Relaxed structures: P-3m1 Mg3Sb2(01-11) on Pnma SnSe(100)

2 cells of Mg3Sb2(01-11) on 4 of SnSe(100), with [2-1-10] along [001]; the film is strained by +1.1% and +0.1% in the plane and −0.4% along its normal. The learned potential PET-MAD placed the film on the substrate, for up to three pairs of terminations. DFT then relaxed up to 6 Å on each side of the interface, with the rest of the substrate held and the rest of the film rigid, and the same atoms of each slab alone.

The interface (42 Mg, 28 Sb, 32 Se and 32 Sn atoms), relaxed in r2SCAN+rVV10:
134
Lattice="0 4.6081 0 -16.4488 0 0 0 0 60.48" pbc="T T F"
Sn -13.381 4.126 6.71
Sn -9.268 4.126 6.71
Sn -5.156 4.126 6.71
Sn -1.044 4.126 6.71
Se -15.437 2.27 7.015
Se -11.324 2.27 7.015
Se -7.212 2.27 7.015
Se -3.1 2.27 7.015
Se -13.382 4.575 9.412
Se -9.27 4.575 9.412
Se -5.158 4.575 9.412
Se -1.046 4.575 9.412
Sn -15.439 1.81 9.714
Sn -11.327 1.81 9.714
Sn -7.215 1.81 9.714
Sn -3.103 1.81 9.714
Sn -13.365 2.869 12.474
Sn -9.252 2.869 12.474
Sn -5.14 2.869 12.474
Sn -1.028 2.869 12.474
Se -15.421 0.089 12.809
Se -11.309 0.089 12.809
Se -7.196 0.089 12.809
Se -3.084 0.089 12.809
Se -13.365 2.393 15.199
Se -9.252 2.393 15.199
Se -5.14 2.393 15.199
Se -1.028 2.393 15.199
Sn -15.421 0.565 15.534
Sn -11.309 0.565 15.534
Sn -7.196 0.565 15.534
Sn -3.084 0.565 15.534
Sn -13.365 4.043 18.217
Sn -9.252 4.043 18.217
Sn -5.14 4.043 18.217
Sn -1.028 4.043 18.217
Se -15.421 2.216 18.552
Se -11.309 2.216 18.552
Se -7.196 2.216 18.552
Se -3.084 2.216 18.552
Se -13.365 4.519 20.942
Se -9.252 4.519 20.942
Se -5.14 4.519 20.942
Se -1.028 4.519 20.942
Sn -15.421 1.739 21.277
Sn -11.309 1.739 21.277
Sn -7.196 1.739 21.277
Sn -3.084 1.739 21.277
Sn -13.352 2.826 24.003
Sn -9.24 2.845 24.004
Sn -5.132 2.842 24.027
Sn -1.034 2.821 24.021
Se -15.421 0.056 24.086
Se -7.186 0.071 24.305
Se -11.307 0.07 24.362
Se -3.07 0.068 24.416
Se -13.385 2.4 26.741
Se -9.263 2.386 26.707
Se -5.115 2.387 26.733
Sn -15.401 0.47 26.823
Se -0.977 2.399 26.762
Sn -7.192 0.539 27.035
Sn -11.326 0.559 27.027
Sn -3.045 0.588 27.076
Sb -7.202 2.47 29.903
Sb -15.466 0.162 29.98
Mg -7.577 0.165 31.33
Mg -1.506 0.172 31.268
Mg -9.635 2.464 31.339
Mg -15.873 2.467 31.382
Mg -5.24 2.441 31.942
Mg -13.46 0.159 31.959
Sb -10.595 0.163 32.683
Sb -2.38 2.482 32.681
Sb -5.896 0.133 33.652
Sb -14.112 2.455 33.652
Mg -8.623 0.13 34.756
Mg -0.397 2.436 34.753
Mg -3.249 0.05 34.949
Mg -11.467 2.382 34.955
Mg -14.462 0.147 35.188
Mg -6.24 2.435 35.188
Sb -0.563 0.134 36.471
Sb -8.787 2.438 36.471
Sb -12.279 0.096 36.909
Sb -4.054 2.4 36.909
Mg -14.853 0.123 38.306
Mg -6.629 2.427 38.306
Mg -9.583 0.112 38.414
Mg -1.358 2.416 38.414
Mg -4.315 0.106 38.525
Mg -12.539 2.41 38.525
Sb -6.887 0.134 39.92
Sb -15.112 2.438 39.92
Sb -2.154 0.096 40.358
Sb -10.379 2.4 40.358
Mg -4.729 0.123 41.755
Mg -12.953 2.427 41.755
Mg -15.907 0.112 41.863
Mg -7.683 2.416 41.863
Mg -10.639 0.106 41.974
Mg -2.415 2.41 41.974
Sb -13.212 0.134 43.368
Sb -4.987 2.438 43.368
Sb -8.478 0.096 43.806
Sb -0.254 2.4 43.806
Mg -11.053 0.123 45.203
Mg -2.829 2.427 45.203
Mg -5.782 0.112 45.311
Mg -14.007 2.416 45.311
Mg -0.515 0.106 45.422
Mg -8.739 2.41 45.422
Sb -3.087 0.134 46.817
Sb -11.312 2.438 46.817
Sb -14.803 0.096 47.255
Sb -6.578 2.4 47.255
Mg -0.904 0.1 48.534
Mg -9.129 2.404 48.534
Mg -12.142 0.111 48.771
Mg -3.918 2.415 48.771
Mg -6.768 0.099 48.961
Mg -14.992 2.403 48.961
Sb -9.494 0.102 50.07
Sb -1.269 2.406 50.07
Sb -4.744 0.1 50.983
Sb -12.968 2.404 50.983
Mg -1.86 0.099 51.798
Mg -10.085 2.403 51.798
Mg -14.013 0.102 52.231
Mg -5.788 2.406 52.231
Mg -7.813 0.104 52.402
Mg -16.037 2.408 52.402
Sb -16.344 0.104 53.844
Sb -8.12 2.408 53.844

The strained slab of P-3m1 Mg3Sb2(01-11) alone (42 Mg and 28 Sb atoms), relaxed in r2SCAN+rVV10:
70
Lattice="0 4.6081 0 -16.4488 0 0 0 0 38.4" pbc="T T F"
Sb -15.493 0.116 7.189
Sb -7.268 2.424 7.189
Mg -7.554 0.12 8.604
Mg -15.778 2.42 8.604
Mg -1.356 0.118 8.817
Mg -9.58 2.426 8.817
Mg -13.535 0.114 9.259
Mg -5.31 2.42 9.26
Sb -10.649 0.125 10.068
Sb -2.425 2.424 10.069
Sb -5.923 0.113 10.982
Sb -14.148 2.416 10.982
Mg -8.641 0.109 12.095
Mg -0.416 2.413 12.096
Mg -3.258 0.072 12.265
Mg -11.483 2.367 12.266
Mg -14.482 0.111 12.525
Mg -6.258 2.416 12.525
Sb -0.585 0.112 13.807
Sb -8.809 2.416 13.807
Sb -12.3 0.074 14.246
Sb -4.076 2.378 14.246
Mg -14.875 0.101 15.643
Mg -6.65 2.405 15.643
Mg -9.604 0.09 15.751
Mg -1.38 2.394 15.751
Mg -4.337 0.084 15.862
Mg -12.561 2.388 15.862
Sb -6.909 0.112 17.256
Sb -15.133 2.416 17.256
Sb -2.176 0.074 17.694
Sb -10.4 2.378 17.694
Mg -4.75 0.101 19.091
Mg -12.975 2.405 19.091
Mg -15.928 0.09 19.199
Mg -7.704 2.394 19.199
Mg -10.661 0.084 19.31
Mg -2.437 2.388 19.31
Sb -13.233 0.112 20.704
Sb -5.009 2.416 20.704
Sb -8.5 0.074 21.143
Sb -0.276 2.378 21.143
Mg -11.075 0.101 22.54
Mg -2.85 2.405 22.54
Mg -5.804 0.09 22.648
Mg -14.028 2.394 22.648
Mg -0.536 0.084 22.759
Mg -8.761 2.388 22.759
Sb -3.109 0.112 24.153
Sb -11.333 2.416 24.153
Sb -14.824 0.074 24.591
Sb -6.6 2.378 24.591
Mg -0.926 0.078 25.87
Mg -9.15 2.382 25.87
Mg -12.164 0.089 26.107
Mg -3.939 2.393 26.107
Mg -6.789 0.078 26.297
Mg -15.014 2.382 26.297
Sb -9.515 0.08 27.406
Sb -1.291 2.384 27.406
Sb -4.765 0.078 28.32
Sb -12.99 2.382 28.32
Mg -1.882 0.077 29.135
Mg -10.106 2.381 29.135
Mg -14.034 0.081 29.567
Mg -5.81 2.385 29.567
Mg -7.834 0.082 29.738
Mg -16.059 2.387 29.738
Sb -16.366 0.082 31.18
Sb -8.142 2.386 31.18
